Relaxed structures: AgIn3Sb2Te2

In AgIn3Sb2Te2, one In atom in 12 (next to 2 Sb and 2 Te) was replaced by Al, Cd or Hg. All runs used one cell of 32 atoms, in which the atoms and the lattice relaxed.

AgIn3Sb2Te2 (P-4m2), relaxed in r2SCAN+SOC:
{"group": "P-4m2", "cell": {"a": 4.61, "c": 13.068}, "sites": [["Ag", "1a", 0, 0, 0], ["In", "1d", 0, 0, 0.5], ["In", "2f", 0.5, 0.5, 0.2487], ["Sb", "2g", 0, 0.5, 0.374], ["Te", "2g", 0, 0.5, 0.8794]]}

AgIn3Sb2Te2 (P-4m2), relaxed in B3LYP:
{"group": "P-4m2", "cell": {"a": 4.677, "c": 13.354}, "sites": [["Ag", "1a", 0, 0, 0], ["In", "1d", 0, 0, 0.5], ["In", "2f", 0.5, 0.5, 0.2509], ["Sb", "2g", 0, 0.5, 0.3751], ["Te", "2g", 0, 0.5, 0.8756]]}

Al substituting for In (next to 2 Sb and 2 Te) in AgIn3Sb2Te2 (P-4m2), 1 in 12, relaxed in r2SCAN:
32
Lattice="0 9.1763 0 -9.1697 0 0 4.5849 4.5881 13.0306" pbc="T T T"
Ag -9.131 0.028 0.025
Ag -4.624 0.028 0.025
Ag -9.131 4.56 0.025
Ag -4.624 4.56 0.025
Te -2.292 4.585 1.558
Te -2.292 9.179 1.558
Te -6.877 4.481 1.683
Te -6.877 9.284 1.683
Al -6.877 2.294 3.227
In -2.292 2.294 3.244
In -2.292 6.882 3.226
In -6.877 6.882 3.281
Sb -4.68 2.294 4.782
Sb 0.095 2.294 4.782
Sb -4.572 6.882 4.888
Sb -0.013 6.882 4.888
In -4.605 4.551 6.488
In 0.02 4.551 6.488
In -4.605 9.214 6.488
In 0.02 9.214 6.488
Sb -2.292 4.558 8.116
Sb -2.292 9.206 8.116
Sb 2.292 4.572 8.168
Sb 2.292 9.192 8.168
In -2.292 6.882 9.721
In 2.292 6.882 9.781
In -2.292 11.47 9.799
In 2.292 11.47 9.839
Te -4.565 6.882 11.431
Te -0.02 6.882 11.431
Te -4.564 11.47 11.503
Te -0.021 11.47 11.503

Al substituting for In (next to 2 Sb and 2 Te) in AgIn3Sb2Te2 (P-4m2), 1 in 12, relaxed in PBEsol:
32
Lattice="0 9.1271 0 -9.1272 0 0 4.5636 4.5636 12.8566" pbc="T T T"
Ag -9.093 0.026 0.026
Ag -4.598 0.026 0.026
Ag -9.093 4.538 0.026
Ag -4.598 4.538 0.026
Te -2.282 4.56 1.493
Te -2.282 9.131 1.493
Te -6.845 4.464 1.606
Te -6.845 9.227 1.606
Al -6.845 2.282 3.151
In -2.282 2.282 3.178
In -6.845 6.845 3.208
In -2.282 6.845 3.16
Sb -4.658 2.282 4.703
Sb 0.095 2.282 4.703
Sb -4.552 6.845 4.81
Sb -0.011 6.845 4.81
In -4.584 4.526 6.402
In 0.02 4.526 6.402
In -4.584 9.164 6.402
In 0.02 9.164 6.402
Sb -2.282 4.534 8.019
Sb -2.282 9.157 8.019
Sb 2.282 4.547 8.072
Sb 2.282 9.143 8.072
In -2.282 6.845 9.618
In 2.282 6.845 9.679
In -2.282 11.409 9.695
In 2.282 11.409 9.736
Te -4.544 6.845 11.327
Te -0.02 6.845 11.327
Te -4.543 11.409 11.397
Te -0.021 11.409 11.397

Al substituting for In (next to 2 Sb and 2 Te) in AgIn3Sb2Te2 (P-4m2), 1 in 12, relaxed in r2SCAN+SOC:
32
Lattice="0 9.1791 0 -9.1744 0 0 4.5872 4.5895 13.0314" pbc="T T T"
Ag -9.136 0.028 0.026
Ag -4.626 0.028 0.026
Ag -9.136 4.562 0.026
Ag -4.626 4.562 0.026
Te -2.294 4.587 1.556
Te -2.294 9.182 1.556
Te -6.881 4.481 1.68
Te -6.881 9.287 1.68
Al -6.881 2.295 3.227
In -2.294 2.295 3.242
In -2.294 6.884 3.227
In -6.881 6.884 3.275
Sb -4.682 2.295 4.782
Sb 0.095 2.295 4.782
Sb -4.576 6.884 4.886
Sb -0.011 6.884 4.886
In -4.607 4.553 6.488
In 0.02 4.553 6.488
In -4.607 9.216 6.488
In 0.02 9.216 6.488
Sb -2.294 4.56 8.116
Sb -2.294 9.209 8.116
Sb 2.294 4.574 8.169
Sb 2.294 9.195 8.169
In -2.294 6.884 9.724
In 2.294 6.884 9.783
In -2.294 11.474 9.8
In 2.294 11.474 9.841
Te -4.567 6.884 11.434
Te -0.02 6.884 11.434
Te -4.566 11.474 11.506
Te -0.022 11.474 11.506

Al substituting for In (next to 2 Sb and 2 Te) in AgIn3Sb2Te2 (P-4m2), 1 in 12, relaxed in HSE06:
32
Lattice="0 9.1588 0 -9.1545 0 0 4.5772 4.5794 13.0732" pbc="T T T"
Ag -9.117 0.027 0.025
Ag -4.615 0.027 0.025
Ag -9.117 4.553 0.025
Ag -4.615 4.553 0.025
Te -2.289 4.577 1.587
Te -2.289 9.161 1.587
Te -6.866 4.472 1.709
Te -6.866 9.266 1.709
In -2.289 6.869 3.249
Al -6.866 2.29 3.252
In -2.289 2.29 3.264
In -6.866 6.869 3.298
Sb -4.669 2.29 4.807
Sb 0.092 2.29 4.807
Sb -4.566 6.869 4.908
Sb -0.011 6.869 4.908
In -4.596 4.544 6.51
In 0.019 4.544 6.51
In -4.596 9.194 6.51
In 0.019 9.194 6.51
Sb -2.289 4.551 8.138
Sb -2.289 9.187 8.138
Sb 2.289 4.565 8.187
Sb 2.289 9.173 8.187
In -2.289 6.869 9.747
In 2.289 6.869 9.804
In -2.289 11.448 9.82
In 2.289 11.448 9.856
Te -4.558 6.869 11.447
Te -0.019 6.869 11.447
Te -4.558 11.448 11.514
Te -0.019 11.448 11.514

Al substituting for In (next to 2 Sb and 2 Te) in AgIn3Sb2Te2 (P-4m2), 1 in 12, relaxed in B3LYP:
32
Lattice="0 9.3141 0 -9.3029 0 0 4.6515 4.657 13.3192" pbc="T T T"
Ag -9.266 0.026 0.025
Ag -4.688 0.026 0.025
Ag -9.266 4.631 0.025
Ag -4.688 4.631 0.025
Te -2.326 4.656 1.642
Te -2.326 9.315 1.642
Te -6.977 4.54 1.77
Te -6.977 9.431 1.77
Al -6.977 2.329 3.328
In -2.326 2.329 3.34
In -2.326 6.986 3.325
In -6.977 6.986 3.384
Sb -4.749 2.329 4.904
Sb 0.098 2.329 4.904
Sb -4.639 6.986 5.008
Sb -0.013 6.986 5.008
In -4.67 4.621 6.632
In 0.018 4.621 6.632
In -4.67 9.35 6.632
In 0.018 9.35 6.632
Sb -2.326 4.63 8.285
Sb 2.326 4.644 8.332
Sb -2.326 9.341 8.285
Sb 2.326 9.327 8.332
In -2.326 6.986 9.92
In 2.326 6.986 9.971
In -2.326 11.643 9.985
In 2.326 11.643 10.019
Te -4.634 6.986 11.641
Te -0.017 6.986 11.641
Te -4.632 11.643 11.703
Te -0.019 11.643 11.703

Cd substituting for In (next to 2 Sb and 2 Te) in AgIn3Sb2Te2 (P-4m2), 1 in 12, relaxed in r2SCAN:
32
Lattice="0 9.2072 0 -9.1477 0 0 4.5738 4.6036 13.1258" pbc="T T T"
Ag -4.569 4.622 0.01
Ag -0.004 4.622 0.01
Ag -4.569 9.189 0.01
Ag -0.004 9.189 0.01
Te -6.861 4.627 1.569
Te -2.287 4.592 1.621
Te -6.861 9.184 1.569
Te -2.287 9.218 1.621
Cd -6.861 2.302 3.176
In -6.861 6.905 3.219
In -2.287 2.302 3.343
In -2.287 6.905 3.292
Sb -4.634 2.302 4.897
Sb 0.06 2.302 4.897
Sb -4.59 6.905 4.92
Sb 0.016 6.905 4.92
In -4.559 4.582 6.547
In -0.015 4.582 6.547
In -4.559 9.229 6.547
In -0.015 9.229 6.547
Sb -2.287 4.616 8.235
Sb 2.287 4.616 8.201
Sb -2.287 9.195 8.235
Sb 2.287 9.195 8.201
In 2.287 11.509 9.816
In -2.287 6.905 9.889
In 2.287 6.905 9.858
In -2.287 11.509 9.858
Te -4.593 11.509 11.527
Te 0.019 11.509 11.527
Te -4.585 6.905 11.571
Te 0.012 6.905 11.571

Cd substituting for In (next to 2 Sb and 2 Te) in AgIn3Sb2Te2 (P-4m2), 1 in 12, relaxed in PBEsol:
32
Lattice="0 9.1408 0 -9.0962 0 0 4.5481 4.5704 12.9703" pbc="T T T"
Ag -4.543 4.587 0.009
Ag -0.005 4.587 0.009
Ag -4.543 9.125 0.009
Ag -0.005 9.125 0.009
Te -6.822 4.585 1.514
Te -6.822 9.126 1.514
Te -2.274 4.557 1.556
Te -2.274 9.154 1.556
Cd -6.822 2.285 3.112
In -6.822 6.856 3.163
In -2.274 6.856 3.225
In -2.274 2.285 3.284
Sb -4.619 2.285 4.817
Sb 0.071 2.285 4.817
Sb -4.562 6.856 4.85
Sb 0.014 6.856 4.85
In -4.533 4.546 6.468
In -0.015 4.546 6.468
In -4.533 9.165 6.468
In -0.015 9.165 6.468
Sb -2.274 4.58 8.147
Sb 2.274 4.583 8.113
Sb -2.274 9.131 8.147
Sb 2.274 9.128 8.113
In 2.274 11.426 9.725
In -2.274 6.856 9.796
In 2.274 6.856 9.767
In -2.274 11.426 9.771
Te -4.568 11.426 11.438
Te 0.02 11.426 11.438
Te -4.559 6.856 11.479
Te 0.01 6.856 11.479

Cd substituting for In (next to 2 Sb and 2 Te) in AgIn3Sb2Te2 (P-4m2), 1 in 12, relaxed in r2SCAN+SOC:
32
Lattice="0 9.2018 0 -9.1728 0 0 4.5864 4.6009 13.0995" pbc="T T T"
Ag -4.581 4.619 0.015
Ag -0.005 4.619 0.015
Ag -4.581 9.183 0.015
Ag -0.005 9.183 0.015
Te -6.88 4.623 1.561
Te -2.293 4.587 1.614
Te -6.88 9.179 1.561
Te -2.293 9.215 1.614
Cd -6.88 2.3 3.175
In -6.88 6.901 3.211
In -2.293 2.3 3.346
In -2.293 6.901 3.282
Sb -4.646 2.3 4.883
Sb 0.06 2.3 4.883
Sb -4.602 6.901 4.906
Sb 0.016 6.901 4.906
In -4.571 4.578 6.534
In -0.015 4.578 6.534
In -4.571 9.225 6.534
In -0.015 9.225 6.534
Sb -2.293 4.613 8.216
Sb 2.293 4.613 8.182
Sb -2.293 9.19 8.216
Sb 2.293 9.19 8.182
In 2.293 6.901 9.84
In -2.293 11.502 9.842
In 2.293 11.502 9.8
In -2.293 6.901 9.872
Te -4.598 6.901 11.547
Te 0.012 6.901 11.547
Te -4.605 11.502 11.506
Te 0.019 11.502 11.506

Cd substituting for In (next to 2 Sb and 2 Te) in AgIn3Sb2Te2 (P-4m2), 1 in 12, relaxed in HSE06:
32
Lattice="0 9.1918 0 -9.1352 0 0 4.5676 4.5959 13.1733" pbc="T T T"
Ag -4.564 4.617 0.008
Ag -0.004 4.617 0.008
Ag -4.564 9.171 0.008
Ag -0.004 9.171 0.008
Te -6.851 4.623 1.594
Te -6.851 9.165 1.594
Te -2.284 4.584 1.652
Te -2.284 9.204 1.652
Cd -6.851 2.298 3.193
In -6.851 6.894 3.235
In -2.284 6.894 3.311
In -2.284 2.298 3.365
Sb -4.625 2.298 4.932
Sb 0.057 2.298 4.932
Sb -4.585 6.894 4.942
Sb 0.017 6.894 4.942
In -4.554 4.578 6.574
In -0.013 4.578 6.574
In -4.554 9.21 6.574
In -0.013 9.21 6.574
Sb 2.284 4.609 8.227
Sb 2.284 9.179 8.227
Sb -2.284 4.609 8.257
Sb -2.284 9.179 8.257
In 2.284 11.49 9.844
In -2.284 6.894 9.915
In 2.284 6.894 9.887
In -2.284 11.49 9.882
Te -4.585 11.49 11.542
Te 0.017 11.49 11.542
Te -4.579 6.894 11.586
Te 0.011 6.894 11.586

Hg substituting for In (next to 2 Sb and 2 Te) in AgIn3Sb2Te2 (P-4m2), 1 in 12, relaxed in r2SCAN:
32
Lattice="0 9.2071 0 -9.154 0 0 4.577 4.6035 13.1219" pbc="T T T"
Ag -9.146 4.622 0.01
Ag -4.585 4.622 0.01
Ag -9.146 9.189 0.01
Ag -4.585 9.189 0.01
Te -6.866 4.601 1.577
Te -2.289 4.602 1.606
Te -6.866 9.209 1.577
Te -2.289 9.208 1.606
In -6.866 6.905 3.194
Hg -6.866 2.302 3.265
In -2.289 2.302 3.298
In -2.288 6.905 3.295
Sb -4.608 2.302 4.905
Sb 0.031 2.302 4.905
Sb -4.601 6.905 4.906
Sb 0.024 6.905 4.906
In -4.563 4.593 6.546
In -0.014 4.593 6.546
In -4.563 9.217 6.546
In -0.014 9.217 6.546
Sb -2.288 4.621 8.231
Sb 2.289 4.613 8.197
Sb -2.288 9.19 8.231
Sb 2.289 9.198 8.197
In -2.289 11.509 9.847
In 2.289 11.509 9.819
In -2.288 6.905 9.893
In 2.289 6.905 9.852
Te -4.59 11.509 11.523
Te 0.013 11.509 11.523
Te -4.591 6.905 11.566
Te 0.014 6.905 11.566

Hg substituting for In (next to 2 Sb and 2 Te) in AgIn3Sb2Te2 (P-4m2), 1 in 12, relaxed in PBEsol:
32
Lattice="0 9.1456 0 -9.0944 0 0 4.5472 4.5728 12.9713" pbc="T T T"
Ag -9.091 4.589 0.007
Ag -4.551 4.589 0.007
Ag -9.091 9.13 0.007
Ag -4.551 9.13 0.007
Te -6.821 4.565 1.519
Te -2.274 4.57 1.545
Te -2.274 9.148 1.545
Te -6.821 9.154 1.519
In -6.821 6.859 3.14
Hg -6.821 2.286 3.184
In -2.274 2.286 3.243
In -2.274 6.859 3.232
Sb -4.591 2.286 4.827
Sb 0.044 2.286 4.827
Sb -4.57 6.859 4.841
Sb 0.023 6.859 4.841
In -4.533 4.559 6.47
In -0.015 4.559 6.47
In -4.533 9.16 6.47
In -0.015 9.16 6.47
Sb -2.274 4.588 8.149
Sb 2.274 4.582 8.114
Sb -2.274 9.131 8.149
Sb 2.274 9.136 8.114
In 2.274 11.432 9.733
In -2.274 6.859 9.803
In 2.274 6.859 9.763
In -2.274 11.432 9.764
Te -4.561 11.432 11.44
Te 0.013 11.432 11.44
Te -4.561 6.859 11.479
Te 0.014 6.859 11.479

Hg substituting for In (next to 2 Sb and 2 Te) in AgIn3Sb2Te2 (P-4m2), 1 in 12, relaxed in r2SCAN+SOC:
32
Lattice="0 9.2016 0 -9.168 0 0 4.584 4.6008 13.0993" pbc="T T T"
Ag -9.158 4.617 0.014
Ag -4.595 4.617 0.014
Ag -9.158 9.185 0.014
Ag -4.595 9.185 0.014
Te -6.876 4.591 1.578
Te -2.292 4.598 1.598
Te -6.876 9.212 1.578
Te -2.292 9.204 1.598
In -6.876 6.901 3.187
Hg -6.876 2.3 3.271
In -2.292 2.3 3.296
In -2.292 6.901 3.285
Sb -4.618 2.3 4.887
Sb 0.034 2.3 4.887
Sb -4.608 6.901 4.896
Sb 0.024 6.901 4.896
In -4.571 4.588 6.533
In -0.013 4.588 6.533
In -4.571 9.215 6.533
In -0.013 9.215 6.533
Sb -2.292 4.615 8.213
Sb 2.292 4.608 8.182
Sb -2.292 9.187 8.213
Sb 2.292 9.194 8.182
In 2.292 6.901 9.835
In -2.292 11.502 9.834
In 2.292 11.502 9.809
In -2.292 6.901 9.873
Te -4.597 6.901 11.544
Te 0.013 6.901 11.544
Te -4.595 11.502 11.509
Te 0.011 11.502 11.509

Hg substituting for In (next to 2 Sb and 2 Te) in AgIn3Sb2Te2 (P-4m2), 1 in 12, relaxed in HSE06:
32
Lattice="0 9.2014 0 -9.1243 0 0 4.5622 4.6007 13.1706" pbc="T T T"
Ag -9.116 4.619 0.003
Ag -4.57 4.619 0.003
Ag -9.116 9.183 0.003
Ag -4.57 9.183 0.003
Te -6.843 4.601 1.609
Te -2.281 4.599 1.638
Te -6.843 9.201 1.609
Te -2.281 9.203 1.638
In -6.843 6.901 3.213
Hg -6.843 2.3 3.271
In -2.281 2.3 3.316
In -2.281 6.901 3.314
Sb -4.595 2.3 4.939
Sb 0.032 2.3 4.939
Sb -4.586 6.901 4.934
Sb 0.024 6.901 4.934
In -4.55 4.593 6.572
In -0.012 4.593 6.572
In -4.55 9.209 6.572
In -0.012 9.209 6.572
Sb 2.281 4.61 8.228
Sb 2.281 9.192 8.228
Sb -2.281 4.616 8.256
Sb -2.281 9.186 8.256
In 2.281 11.502 9.848
In -2.281 6.901 9.914
In 2.281 6.901 9.88
In -2.281 11.502 9.873
Te -4.574 11.502 11.543
Te 0.011 11.502 11.543
Te -4.574 6.901 11.583
Te 0.012 6.901 11.583
